Relaxed surfaces of CuReO4 (Fd-3m)

Miller indices refer to the conventional cell with roughly a = 8.6 Å. A slab's termination, or an adsorbate's site, needn't be the most stable one. Unless it was free, the lattice is the bulk crystal's, which may come from another functional.

A (111) slab with H2O added as an adsorbate (4 Cu, 2 H, 17 O and 4 Re atoms), relaxed in r2SCAN with the first 13 atoms held:
27
Lattice="6.0838 0 0 -3.0419 5.2687 0 0 0 23.2129" pbc="T T F"
O -1.521 2.755 6.529
O -2.938 5.209 6.529
O -0.104 5.209 6.529
Cu 4.563 0.878 6.638
O 1.521 2.634 6.853
Re -1.521 4.391 7.124
Re 1.521 2.634 8.56
O -1.521 4.391 8.866
O 0.083 1.804 9.108
O 2.959 1.804 9.108
O 1.521 4.295 9.108
Cu 4.563 0.878 9.861
Cu -1.521 4.391 10.852
O 1.507 0.98 11.629
O 2.943 3.456 11.557
O 0.084 3.458 11.655
O 4.459 0.849 11.83
Re 1.535 2.637 12.178
Re 4.575 0.866 13.57
O 1.621 2.664 13.896
O 6.04 0.064 14.041
O -1.415 2.509 14.127
O 3.21 0.077 14.326
Cu -1.465 4.404 14.455
H 2.611 3.39 15.658
O 3.289 3.731 16.262
H 3.654 2.943 16.674

A (111) slab with NH3 added as an adsorbate (4 Cu, 3 H, 1 N, 16 O and 4 Re atoms), relaxed in r2SCAN with the first 13 atoms held:
28
Lattice="6.0838 0 0 -3.0419 5.2687 0 0 0 23.2129" pbc="T T F"
O -1.521 2.755 6.529
O -2.938 5.209 6.529
O -0.104 5.209 6.529
Cu 4.563 0.878 6.638
O 1.521 2.634 6.853
Re -1.521 4.391 7.124
Re 1.521 2.634 8.56
O -1.521 4.391 8.866
O 0.083 1.804 9.108
O 2.959 1.804 9.108
O 1.521 4.295 9.108
Cu 4.563 0.878 9.861
Cu -1.521 4.391 10.852
O 1.522 0.993 11.555
O 0.096 3.47 11.635
O 2.949 3.469 11.64
O 4.567 0.994 11.828
Re 1.521 2.621 12.177
Re 4.562 0.87 13.566
O 1.517 2.537 13.898
O 0.121 5.247 14.064
O 2.915 5.243 14.072
O 4.561 2.438 14.356
Cu -1.52 4.251 14.812
H 1.524 1.267 15.611
N 1.524 0.453 16.231
H 0.704 0.52 16.821
H 2.344 0.518 16.82

A (111) slab with NH3 added as an adsorbate (4 Cu, 3 H, 1 N, 16 O and 4 Re atoms), relaxed in r2SCAN with the first 13 atoms held:
28
Lattice="6.0838 0 0 -3.0419 5.2687 0 0 0 23.2129" pbc="T T F"
O -1.521 2.755 6.529
O -2.938 5.209 6.529
O -0.104 5.209 6.529
Cu 4.563 0.878 6.638
O 1.521 2.634 6.853
Re -1.521 4.391 7.124
Re 1.521 2.634 8.56
O -1.521 4.391 8.866
O 0.083 1.804 9.108
O 2.959 1.804 9.108
O 1.521 4.295 9.108
Cu 4.563 0.878 9.861
Cu -1.521 4.391 10.852
O 1.518 0.978 11.59
O 0.085 3.461 11.586
O 2.953 3.462 11.591
O 4.563 0.877 11.86
Re 1.518 2.634 12.15
Cu -1.534 4.39 13.518
Re 4.555 0.877 13.612
O 1.514 2.635 13.86
O 3.081 0.027 14.02
O 6.025 0.029 14.039
O 4.555 2.576 14.029
N 4.532 0.877 16.065
H -0.729 1.351 16.415
H 3.702 1.357 16.387
H 1.48 5.192 16.401

A (111) slab (4 Cu, 16 O and 4 Re atoms), relaxed in r2SCAN with the first 13 atoms held:
24
Lattice="6.0838 0 0 -3.0419 5.2687 0 0 0 23.2129" pbc="T T F"
O -1.521 2.755 6.529
O -2.938 5.209 6.529
O -0.104 5.209 6.529
Cu 4.563 0.878 6.638
O 1.521 2.634 6.853
Re -1.521 4.391 7.124
Re 1.521 2.634 8.56
O -1.521 4.391 8.866
O 0.083 1.804 9.108
O 2.959 1.804 9.108
O 1.521 4.295 9.108
Cu 4.563 0.878 9.861
Cu -1.521 4.391 10.852
O 1.521 0.973 11.606
O 0.082 3.464 11.606
O 2.959 3.465 11.604
O 4.561 0.877 11.848
Re 1.521 2.635 12.153
Re 4.563 0.878 13.59
O 1.523 2.636 13.861
Cu -1.52 4.391 14.084
O 3.148 0.06 14.188
O 5.981 0.062 14.184
O 4.563 2.515 14.184

A (111) slab (4 Cu, 16 O and 4 Re atoms), relaxed in HSE06+D4 with the first 13 atoms held:
24
Lattice="6.0838 0 0 -3.0419 5.2687 0 0 0 23.2129" pbc="T T F"
O -1.521 2.755 6.529
O -2.938 5.209 6.529
O -0.104 5.209 6.529
Cu 4.563 0.878 6.638
O 1.521 2.634 6.853
Re -1.521 4.391 7.124
Re 1.521 2.634 8.56
O -1.521 4.391 8.866
O 0.083 1.804 9.108
O 2.959 1.804 9.108
O 1.521 4.295 9.108
Cu 4.563 0.878 9.861
Cu -1.521 4.391 10.852
O 1.521 0.995 11.654
O 0.102 3.454 11.654
O 2.94 3.454 11.654
O 4.563 0.878 11.969
Re 1.521 2.634 12.201
Re 4.563 0.878 13.69
O 1.521 2.634 13.897
Cu -1.521 4.391 14.221
O 3.167 0.072 14.288
O 5.958 0.072 14.288
O 4.563 2.49 14.288

A (111) slab with H2O added as an adsorbate (4 Cu, 2 H, 17 O and 4 Re atoms), relaxed in HSE06+D4 with the first 13 atoms held:
27
Lattice="6.0838 0 0 -3.0419 5.2687 0 0 0 23.2129" pbc="T T F"
O -1.521 2.755 6.529
O -2.938 5.209 6.529
O -0.104 5.209 6.529
Cu 4.563 0.878 6.638
O 1.521 2.634 6.853
Re -1.521 4.391 7.124
Re 1.521 2.634 8.56
O -1.521 4.391 8.866
O 0.083 1.804 9.108
O 2.959 1.804 9.108
O 1.521 4.295 9.108
Cu 4.563 0.878 9.861
Cu -1.521 4.391 10.852
O 0.127 3.445 11.591
O 1.548 1.002 11.674
O 2.948 3.445 11.719
O 4.703 0.845 11.937
Re 1.51 2.636 12.223
Re 4.549 0.871 13.652
O 1.411 2.657 13.928
O 3.093 0.079 14.088
O 4.45 2.495 14.194
O 5.879 0.092 14.433
Cu -1.583 4.415 14.632
H 0.525 3.318 15.649
O -0.095 3.671 16.302
H -0.414 2.9 16.775

A (111) slab with NH3 added as an adsorbate (4 Cu, 3 H, 1 N, 16 O and 4 Re atoms), relaxed in HSE06+D4 with the first 13 atoms held:
28
Lattice="6.0838 0 0 -3.0419 5.2687 0 0 0 23.2129" pbc="T T F"
O -1.521 2.755 6.529
O -2.938 5.209 6.529
O -0.104 5.209 6.529
Cu 4.563 0.878 6.638
O 1.521 2.634 6.853
Re -1.521 4.391 7.124
Re 1.521 2.634 8.56
O -1.521 4.391 8.866
O 0.083 1.804 9.108
O 2.959 1.804 9.108
O 1.521 4.295 9.108
Cu 4.563 0.878 9.861
Cu -1.521 4.391 10.852
O 2.913 3.438 11.584
O 1.5 0.998 11.704
O 0.094 3.433 11.703
O 4.429 0.802 11.937
Re 1.531 2.64 12.229
Re 4.582 0.892 13.648
O 1.625 2.695 13.937
O -0.037 0.147 14.117
O -1.416 2.534 14.115
O 3.263 0.131 14.486
Cu -1.321 4.509 15.096
H 2.722 3.329 15.59
N 3.375 3.706 16.281
H 3.684 2.938 16.862
H 2.864 4.355 16.863
